Relaxed structures: Rb2MgGeTe4

Biaxial strain was applied to Rb2MgGeTe4 in the (100) plane. Positive strain is tensile. Indices refer to the conventional cell of the ordered crystal (I-42m). The atoms and the rest of the lattice relaxed, so that the only stress is the imposed one.

Rb2MgGeTe4 (I-42m), relaxed in LDA (CP2K):
{"group": "I-42m", "cell": {"a": 8.587, "c": 7.101}, "sites": [["Ge", "2b", 0, 0, 0.5], ["Mg", "2a", 0, 0, 0], ["Rb", "4c", 0, 0.5, 0], ["Te", "8i", 0.1685, 0.1685, 0.7271]]}

Rb2MgGeTe4 (I-42m), -1.6% biaxial strain in the (100) plane, relaxed in r2SCAN (our DFT code):
{"group": "I222", "cell": {"a": 7.122, "b": 8.764, "c": 8.999}, "sites": [["Ge", "2b", 0, 0.5, 0.5], ["Mg", "2a", 0, 0, 0], ["Rb", "2c", 0, 0, 0.5], ["Rb", "2d", 0, 0.5, 0], ["Te", "8k", 0.2279, 0.3367, 0.6628]]}

Rb2MgGeTe4 (I-42m), -1.6% biaxial strain in the (100) plane, relaxed in PBEsol (our DFT code):
{"group": "I222", "cell": {"a": 7.045, "b": 8.571, "c": 8.801}, "sites": [["Ge", "2b", 0, 0.5, 0.5], ["Mg", "2a", 0, 0, 0], ["Rb", "2c", 0, 0, 0.5], ["Rb", "2d", 0, 0.5, 0], ["Te", "8k", 0.2285, 0.3321, 0.6677]]}

Rb2MgGeTe4 (I-42m), -1.6% biaxial strain in the (100) plane, relaxed in LDA (CP2K):
{"group": "I222", "cell": {"a": 6.988, "b": 8.449, "c": 8.681}, "sites": [["Ge", "2b", 0, 0.5, 0.5], ["Mg", "2a", 0, 0, 0], ["Rb", "2c", 0, 0, 0.5], ["Rb", "2d", 0, 0.5, 0], ["Te", "8k", 0.228, 0.3302, 0.6698]]}

Rb2MgGeTe4 (I-42m), -0.8% biaxial strain in the (100) plane, relaxed in r2SCAN (our DFT code):
{"group": "I222", "cell": {"a": 7.18, "b": 8.835, "c": 8.952}, "sites": [["Ge", "2b", 0, 0.5, 0.5], ["Mg", "2a", 0, 0, 0], ["Rb", "2c", 0, 0, 0.5], ["Rb", "2d", 0, 0.5, 0], ["Te", "8k", 0.2275, 0.3375, 0.6623]]}

Rb2MgGeTe4 (I-42m), -0.8% biaxial strain in the (100) plane, relaxed in PBEsol (our DFT code):
{"group": "I222", "cell": {"a": 7.102, "b": 8.64, "c": 8.754}, "sites": [["Ge", "2b", 0, 0.5, 0.5], ["Mg", "2a", 0, 0, 0], ["Rb", "2c", 0, 0, 0.5], ["Rb", "2d", 0, 0.5, 0], ["Te", "8k", 0.228, 0.3329, 0.667]]}

Rb2MgGeTe4 (I-42m), -0.8% biaxial strain in the (100) plane, relaxed in LDA (CP2K):
{"group": "I222", "cell": {"a": 7.044, "b": 8.518, "c": 8.633}, "sites": [["Ge", "2b", 0, 0.5, 0.5], ["Mg", "2a", 0, 0, 0], ["Rb", "2c", 0, 0, 0.5], ["Rb", "2d", 0, 0.5, 0], ["Te", "8k", 0.2276, 0.3308, 0.6691]]}

Rb2MgGeTe4 (I-42m), +0.8% biaxial strain in the (100) plane, relaxed in r2SCAN (our DFT code):
{"group": "I222", "cell": {"a": 7.296, "b": 8.866, "c": 8.978}, "sites": [["Ge", "2b", 0, 0.5, 0.5], ["Mg", "2a", 0, 0, 0], ["Rb", "2c", 0, 0, 0.5], ["Rb", "2d", 0, 0.5, 0], ["Te", "8k", 0.2267, 0.3388, 0.3392]]}

Rb2MgGeTe4 (I-42m), +0.8% biaxial strain in the (100) plane, relaxed in PBEsol (our DFT code):
{"group": "I222", "cell": {"a": 7.217, "b": 8.669, "c": 8.78}, "sites": [["Ge", "2b", 0, 0.5, 0.5], ["Mg", "2a", 0, 0, 0], ["Rb", "2c", 0, 0, 0.5], ["Rb", "2d", 0, 0.5, 0], ["Te", "8k", 0.2271, 0.3344, 0.3345]]}

Rb2MgGeTe4 (I-42m), +0.8% biaxial strain in the (100) plane, relaxed in LDA (CP2K):
{"group": "I222", "cell": {"a": 7.158, "b": 8.543, "c": 8.655}, "sites": [["Ge", "2b", 0, 0.5, 0.5], ["Mg", "2a", 0, 0, 0], ["Rb", "2c", 0, 0, 0.5], ["Rb", "2d", 0, 0.5, 0], ["Te", "8k", 0.2266, 0.3321, 0.3323]]}

Rb2MgGeTe4 (I-42m), +1.6% biaxial strain in the (100) plane, relaxed in r2SCAN (our DFT code):
{"group": "I222", "cell": {"a": 7.354, "b": 8.825, "c": 9.049}, "sites": [["Ge", "2b", 0, 0.5, 0.5], ["Mg", "2a", 0, 0, 0], ["Rb", "2c", 0, 0, 0.5], ["Rb", "2d", 0, 0.5, 0], ["Te", "8k", 0.2262, 0.3393, 0.3401]]}

Rb2MgGeTe4 (I-42m), +1.6% biaxial strain in the (100) plane, relaxed in PBEsol (our DFT code):
{"group": "I222", "cell": {"a": 7.274, "b": 8.63, "c": 8.849}, "sites": [["Ge", "2b", 0, 0.5, 0.5], ["Mg", "2a", 0, 0, 0], ["Rb", "2c", 0, 0, 0.5], ["Rb", "2d", 0, 0.5, 0], ["Te", "8k", 0.2267, 0.335, 0.3355]]}

Rb2MgGeTe4 (I-42m), +1.6% biaxial strain in the (100) plane, relaxed in LDA (CP2K):
{"group": "I222", "cell": {"a": 7.215, "b": 8.501, "c": 8.724}, "sites": [["Ge", "2b", 0, 0.5, 0.5], ["Mg", "2a", 0, 0, 0], ["Rb", "2c", 0, 0, 0.5], ["Rb", "2d", 0, 0.5, 0], ["Te", "8k", 0.2261, 0.3328, 0.3331]]}

Rb2MgGeTe4 (I-42m), +1.6% biaxial strain in the (100) plane, other dimensions held, relaxed in r2SCAN (our DFT code):
{"group": "I222", "cell": {"a": 7.354, "b": 8.907, "c": 9.049}, "sites": [["Ge", "2b", 0, 0.5, 0.5], ["Mg", "2a", 0, 0, 0], ["Rb", "2c", 0, 0, 0.5], ["Rb", "2d", 0, 0.5, 0], ["Te", "8k", 0.2261, 0.34, 0.3406]]}

Rb2MgGeTe4 (I-42m), +1.6% biaxial strain in the (100) plane, other dimensions held, relaxed in PBEsol (our DFT code):
{"group": "I222", "cell": {"a": 7.274, "b": 8.71, "c": 8.849}, "sites": [["Ge", "2b", 0, 0.5, 0.5], ["Mg", "2a", 0, 0, 0], ["Rb", "2c", 0, 0, 0.5], ["Rb", "2d", 0, 0.5, 0], ["Te", "8k", 0.2265, 0.3357, 0.336]]}

Rb2MgGeTe4 (I-42m), +1.6% biaxial strain in the (100) plane, other dimensions held, relaxed in LDA (CP2K):
{"group": "I222", "cell": {"a": 7.215, "b": 8.587, "c": 8.724}, "sites": [["Ge", "2b", 0, 0.5, 0.5], ["Mg", "2a", 0, 0, 0], ["Rb", "2c", 0, 0, 0.5], ["Rb", "2d", 0, 0.5, 0], ["Te", "8k", 0.2259, 0.3334, 0.3337]]}
